Relaxed point defects in Mg2Sn2AsP3 (C2)

Each is one defect in a periodic cell, named by the atoms that it adds and removes. Nearby atoms may have rearranged, and its site needn't be the most stable one. Unless it was free, the lattice is the bulk crystal's, which may come from another functional.

Ni in place of one Mg atom (As6Mg11NiP18Sn12, atomic moments summing to 1.5 μB), relaxed in r2SCAN+rVV10:
48
Lattice="3.795 -8.8666 5.2883 3.795 8.8666 5.2883 -5.3907 0 10.6078" pbc="T T T"
P 1.024 -1.417 3.945
P 1.245 4.383 3.943
Ni -0.583 0.026 4.678
As 3.746 -4.485 5.329
As 3.786 7.362 5.275
Mg 1.724 -2.918 5.941
Mg 1.737 2.916 5.958
P -0.218 1.346 6.523
Sn 4.446 -0.061 7.288
Sn 4.363 5.849 7.306
Sn 4.372 -6.036 7.352
P 2.466 -1.498 7.907
P 2.41 4.381 7.924
P 2.512 -7.611 8.131
Sn 0.492 -0.056 8.535
Sn 0.531 -6.058 8.609
Sn 0.507 5.888 8.6
P -1.431 -1.53 9.227
P 5.045 1.408 9.261
P -1.443 4.408 9.252
Mg 3.111 -2.961 9.881
Mg -3.36 -0.012 9.916
Mg 3.119 2.947 9.898
As 1.302 7.5 10.523
As 1.092 -4.457 10.585
As 1.089 1.453 10.576
Mg -0.933 -2.961 11.277
Mg 5.571 -0.025 11.321
Mg -0.921 2.957 11.27
P 3.616 -1.535 11.93
P 3.7 4.334 11.948
P -2.843 1.433 11.955
Sn 1.737 -5.967 12.597
Sn 1.666 -0.081 12.607
Sn 1.775 5.867 12.553
P -0.213 4.438 13.201
P -0.233 -7.4 13.252
P -0.315 -1.517 13.268
Sn -2.22 -5.982 13.891
Sn -2.287 -0.065 13.908
Sn -2.201 5.84 13.861
P 2.319 1.419 14.54
Mg 0.391 -2.99 15.218
Mg 0.428 2.985 15.19
As -1.593 1.475 15.894
Mg 2.952 0.006 16.555
P 1.007 -1.525 17.209
P 0.936 4.399 17.26

Ni in place of one Mg atom (As6Mg11NiP18Sn12, charge +2, atomic moments summing to 1.4 μB), loosely relaxed in r2SCAN+rVV10:
48
Lattice="3.795 -8.8666 5.2883 3.795 8.8666 5.2883 -5.3907 0 10.6078" pbc="T T T"
P 1.248 4.409 3.944
P 0.976 -1.405 4.02
Ni -0.669 -0.009 4.623
As 3.758 -4.485 5.323
As 3.812 1.496 5.316
As 3.79 7.388 5.288
Mg 1.738 2.931 5.929
Mg 1.733 -2.939 5.98
P -0.208 1.25 6.412
Sn 4.479 -0.063 7.291
Sn 4.314 5.863 7.314
Sn 4.393 -6 7.357
P 2.501 -1.505 7.896
P 2.394 4.36 7.933
P 2.522 -7.582 8.187
Sn 0.517 -0.088 8.506
Sn 0.485 -6.034 8.627
Sn 0.496 5.881 8.552
P -1.413 -1.54 9.223
P -1.429 4.367 9.215
P 5.078 1.402 9.259
Mg 3.127 -2.926 9.889
Mg -3.338 -0.017 9.92
Mg 3.125 2.912 9.883
As 1.066 1.453 10.542
As 1.338 7.466 10.527
As 1.096 -4.434 10.566
Mg -0.948 -2.94 11.296
Mg 5.566 -0.013 11.337
Mg -0.934 2.948 11.262
P 3.597 -1.494 11.945
P 3.703 4.301 11.929
P -2.862 1.416 11.975
Sn 1.73 -5.977 12.535
Sn 1.614 -0.063 12.598
Sn 1.801 5.833 12.587
P -0.218 4.429 13.186
P -0.206 -7.415 13.252
P -0.344 -1.523 13.295
Sn -2.199 -5.978 13.891
Sn -2.176 5.856 13.878
Sn -2.288 -0.022 13.951
P 2.304 1.411 14.543
Mg 0.413 -2.999 15.212
Mg 0.438 3.032 15.204
Mg 2.941 0.032 16.564
P 1.032 -1.544 17.207
P 0.926 4.428 17.295

Ni in place of one Mg atom (As6Mg11NiP18Sn12, charge +4), relaxed in r2SCAN+rVV10:
48
Lattice="3.795 -8.8666 5.2883 3.795 8.8666 5.2883 -5.3907 0 10.6078" pbc="T T T"
P 0.996 -1.341 3.977
P 1.253 4.422 3.966
Ni -0.661 -0.04 4.623
As 3.761 -4.498 5.346
As 3.837 1.515 5.347
Mg 1.745 2.941 5.936
Mg 1.732 -2.942 5.975
P -0.253 1.229 6.37
Sn 4.515 -0.054 7.314
Sn 4.344 5.87 7.296
Sn 4.456 -5.995 7.372
P 2.508 -1.488 7.856
P 2.414 4.391 7.944
P 2.581 -7.601 8.251
Sn 0.527 -0.107 8.501
Sn 0.493 5.9 8.523
Sn 0.466 -6.039 8.646
P -1.395 -1.543 9.227
P -1.412 4.365 9.201
P 5.089 1.405 9.287
Mg 3.125 -2.9 9.871
Mg -3.307 -0.001 9.928
Mg 3.132 2.911 9.873
As 1.066 1.461 10.522
As 1.107 -4.43 10.55
As 1.343 7.491 10.553
Mg -0.945 -2.923 11.32
Mg 5.591 -0.029 11.342
Mg -0.918 2.97 11.257
P 3.606 -1.468 11.938
P 3.706 4.286 11.922
P -2.837 -4.448 12.029
P -2.819 1.414 11.986
Sn 1.691 -5.969 12.54
Sn 1.606 -0.056 12.582
Sn 1.813 5.822 12.612
P -0.214 4.426 13.185
P -0.209 -7.427 13.262
P -0.314 -1.527 13.311
Sn -2.186 -5.987 13.912
Sn -2.159 5.854 13.896
Sn -2.214 0.007 13.964
P 2.297 1.395 14.542
Mg 0.43 -3.012 15.224
Mg 0.465 3.064 15.214
As -1.568 7.405 15.895
Mg 2.909 0.032 16.58
P 1.03 -1.563 17.224

Ni in place of one Mg atom (As6Mg11NiP18Sn12, charge -1, atomic moments summing to 0.8 μB), loosely relaxed in r2SCAN+rVV10:
48
Lattice="3.795 -8.8666 5.2883 3.795 8.8666 5.2883 -5.3907 0 10.6078" pbc="T T T"
P 1.234 4.376 3.926
P 0.982 -1.403 4.029
Ni -0.624 0.053 4.609
As 3.756 -4.451 5.305
As 3.779 7.37 5.286
Mg 1.718 -2.923 5.947
Mg 1.706 2.893 5.948
P -0.227 1.264 6.436
Sn 4.338 -6.031 7.317
Sn 4.431 -0.065 7.28
Sn 4.361 5.881 7.348
P 2.468 -1.515 7.926
P 2.406 4.375 7.91
P 2.511 -7.593 8.124
Sn 0.484 -0.045 8.506
Sn 0.549 -6.042 8.585
Sn 0.533 5.902 8.64
P -1.428 -1.535 9.24
P 5.055 1.419 9.238
P -1.419 4.395 9.245
Mg 3.119 -2.959 9.908
Mg -3.361 -0.016 9.924
Mg 3.114 2.95 9.89
As 1.375 7.529 10.546
As 1.099 -4.461 10.586
As 1.084 1.453 10.57
Mg -0.924 -2.97 11.281
Mg 5.571 0.008 11.324
Mg -0.932 2.945 11.281
P 3.672 4.345 11.945
P 3.627 -1.523 11.956
P -2.859 1.424 11.97
Sn 1.778 -5.997 12.571
Sn 1.663 -0.071 12.611
Sn 1.749 5.872 12.557
P -0.222 4.421 13.219
P -0.219 -7.406 13.251
P -0.313 -1.52 13.271
Sn -2.197 -5.971 13.883
Sn -2.32 -0.095 13.927
Sn -2.201 5.834 13.88
P 2.338 1.421 14.545
Mg 0.418 -2.99 15.209
Mg 0.432 2.97 15.2
As -1.598 1.475 15.889
Mg 2.984 -0.007 16.552
P 1.014 -1.524 17.22
P 0.923 4.406 17.259

Ni in place of one Mg atom (As6Mg11NiP18Sn12, charge +1, atomic moments summing to 2.1 μB), loosely relaxed in r2SCAN+rVV10:
48
Lattice="3.795 -8.8666 5.2883 3.795 8.8666 5.2883 -5.3907 0 10.6078" pbc="T T T"
P 1.038 -1.38 4.003
P 1.25 4.399 3.952
Ni -0.669 -0.018 4.613
As 3.758 -4.483 5.335
Mg 1.745 2.917 5.942
Mg 1.737 -2.932 5.97
P -0.204 1.266 6.422
Sn 4.463 -0.065 7.299
Sn 4.335 5.878 7.323
Sn 4.396 -6.014 7.362
P 2.491 -1.509 7.908
P 2.405 4.381 7.934
P 2.514 -7.572 8.174
Sn 0.508 -0.086 8.505
Sn 0.487 -6.031 8.612
Sn 0.49 5.88 8.565
P -1.42 -1.532 9.226
P -1.433 4.356 9.203
P 5.069 1.41 9.265
Mg 3.119 -2.947 9.893
Mg -3.343 -0.01 9.922
Mg 3.121 2.925 9.886
As 1.07 1.459 10.538
As 1.284 7.48 10.532
As 1.087 -4.443 10.568
Mg -0.941 -2.947 11.291
Mg 5.576 -0.02 11.334
Mg -0.93 2.952 11.264
P 3.608 -1.503 11.936
P 3.688 4.329 11.929
P -2.846 1.425 11.974
Sn 1.719 -6.005 12.53
Sn 1.635 -0.063 12.587
Sn 1.773 5.852 12.578
P -0.231 -7.424 13.247
P -0.221 4.429 13.197
P -0.313 -1.524 13.283
Sn -2.199 -5.978 13.899
Sn -2.251 -0.031 13.942
Sn -2.185 5.849 13.886
P 2.305 1.418 14.532
Mg 0.415 -3.012 15.212
Mg 0.438 3.022 15.211
As -1.567 1.496 15.925
As -1.593 7.389 15.895
Mg 2.918 0.007 16.556
P 1.007 -1.549 17.217
P 0.929 4.429 17.299

Ni in place of one Mg atom (As6Mg11NiP18Sn12, charge +3, atomic moments summing to 0.7 μB), loosely relaxed in r2SCAN+rVV10:
48
Lattice="3.795 -8.8666 5.2883 3.795 8.8666 5.2883 -5.3907 0 10.6078" pbc="T T T"
P 1.242 4.405 3.948
P 0.977 -1.341 3.984
Ni -0.681 -0.009 4.622
As 3.742 -4.496 5.338
As 3.815 1.512 5.321
Mg 1.735 2.933 5.938
Mg 1.718 -2.92 5.974
P -0.225 1.215 6.407
Sn 4.491 -0.055 7.284
Sn 4.312 5.885 7.295
Sn 4.415 -6.016 7.365
P 2.504 -1.488 7.872
P 2.392 4.389 7.937
P 2.531 -7.638 8.183
Sn 0.534 -0.085 8.526
Sn 0.483 5.903 8.529
Sn 0.464 -6.052 8.631
P -1.403 -1.532 9.22
P -1.435 4.372 9.202
P 5.071 1.408 9.251
Mg 3.122 -2.921 9.87
Mg -3.333 -0.009 9.917
Mg 3.124 2.919 9.875
As 1.106 -4.45 10.548
As 1.069 1.467 10.544
As 1.316 7.507 10.526
Mg -0.929 2.968 11.248
Mg -0.947 -2.94 11.297
Mg 5.562 -0.023 11.304
P 3.586 -1.479 11.925
P 3.705 4.303 11.92
P -2.865 -4.429 12.013
P -2.843 1.421 11.967
Sn 1.71 -5.985 12.538
Sn 1.604 -0.059 12.59
Sn 1.808 5.845 12.593
P -0.216 4.438 13.17
P -0.219 -7.418 13.254
P -0.338 -1.526 13.289
Sn -2.206 -5.975 13.893
Sn -2.247 0.002 13.942
Sn -2.177 5.851 13.869
P 2.284 1.408 14.54
Mg 0.402 -3.004 15.208
Mg 0.437 3.062 15.201
As -1.596 7.394 15.872
Mg 2.903 0.04 16.572
P 1.019 -1.558 17.201

Ni in place of one Mg atom (As12Mg23NiP36Sn24, charge -2), relaxed in r2SCAN+rVV10:
96
Lattice="1.0996 8.8666 10.5922 -1.0996 8.8666 -10.5922 -12.9807 5.9111 0.0312" pbc="T T T"
P -8.957 13.27 -7.905
P -2.366 10.082 -7.707
Sn -4.315 11.666 -7.327
Sn -10.994 14.657 -7.231
P -6.335 10.29 -6.629
P -13.087 13.432 -6.482
Ni -1.736 8.888 -5.98
Mg -8.25 11.812 -5.964
As -3.572 7.582 -5.356
As -10.311 10.357 -5.275
As -3.798 13.228 -5.298
As -10.281 16.232 -5.269
Mg -5.742 8.842 -4.617
Mg -12.358 11.877 -4.609
Mg -5.79 14.744 -4.604
Mg -12.353 17.667 -4.599
P -1.272 10.123 -4.225
P -1.246 4.386 -3.94
P -7.709 7.347 -3.936
P -7.727 13.247 -3.917
Sn -3.183 5.924 -3.358
Sn -9.668 8.812 -3.276
Sn -3.094 11.661 -3.338
Sn -9.683 14.708 -3.257
P -5.127 10.304 -2.636
P -11.636 13.265 -2.608
P -5.138 16.214 -2.633
P -11.651 19.155 -2.634
Sn -0.635 8.854 -2.123
Sn -0.614 2.906 -2.005
Sn -7.1 5.842 -1.999
Sn -7.088 11.74 -1.994
Sn -0.616 14.704 -1.985
Sn -7.101 17.663 -1.983
P -2.525 7.343 -1.368
P -2.546 13.21 -1.377
P -9.048 10.288 -1.321
P -9.056 16.216 -1.317
Mg -4.461 2.978 -0.687
Mg -4.446 8.849 -0.68
Mg -10.985 11.8 -0.65
Mg -4.443 14.752 -0.671
Mg -10.967 5.916 -0.632
Mg -10.975 17.754 -0.627
As -0.001 4.374 0.044
As -6.484 7.366 0.023
As -0.012 10.326 -0.028
As -6.486 13.28 0.019
As -0.002 16.24 0.015
As -6.486 19.206 0.015
Mg -2.021 5.901 0.662
Mg -8.529 8.837 0.715
Mg -2.006 11.841 0.701
Mg -8.512 14.773 0.708
Mg -8.518 20.689 0.723
Mg -1.996 17.746 0.771
P -3.92 4.367 1.367
P -10.433 7.325 1.416
P -3.927 10.295 1.367
P -10.427 13.243 1.377
P -3.932 16.198 1.358
P -10.456 19.203 1.408
Sn -5.878 5.812 2.03
Sn -5.871 11.764 2.043
Sn -12.376 14.721 2.02
Sn -5.862 17.67 2.03
Sn -12.44 8.699 2.102
Sn -12.379 20.72 2.153
P -1.344 7.347 2.649
P -7.839 10.307 2.668
P -1.363 13.31 2.658
P -7.841 16.233 2.669
Sn -3.303 8.793 3.3
Sn -9.817 11.737 3.314
Sn -9.804 17.686 3.304
Sn -3.283 14.794 3.372
P -5.246 7.328 3.963
P -11.751 10.277 3.977
P -5.242 13.266 3.967
P -11.745 16.209 3.97
Mg -0.693 5.879 4.623
Mg -7.169 8.847 4.633
Mg -0.68 11.843 4.605
Mg -7.168 14.772 4.633
As -2.692 10.326 5.316
As -9.193 13.277 5.321
Mg -4.72 11.83 5.995
Mg -11.216 14.774 6.009
P -0.144 7.329 6.655
P -6.628 10.288 6.667
Sn -2.074 8.803 7.339
Sn -8.586 11.741 7.332
P -4.028 13.299 7.934
P -10.527 16.226 7.972
P -1.443 10.291 9.283
P -7.952 13.248 9.263
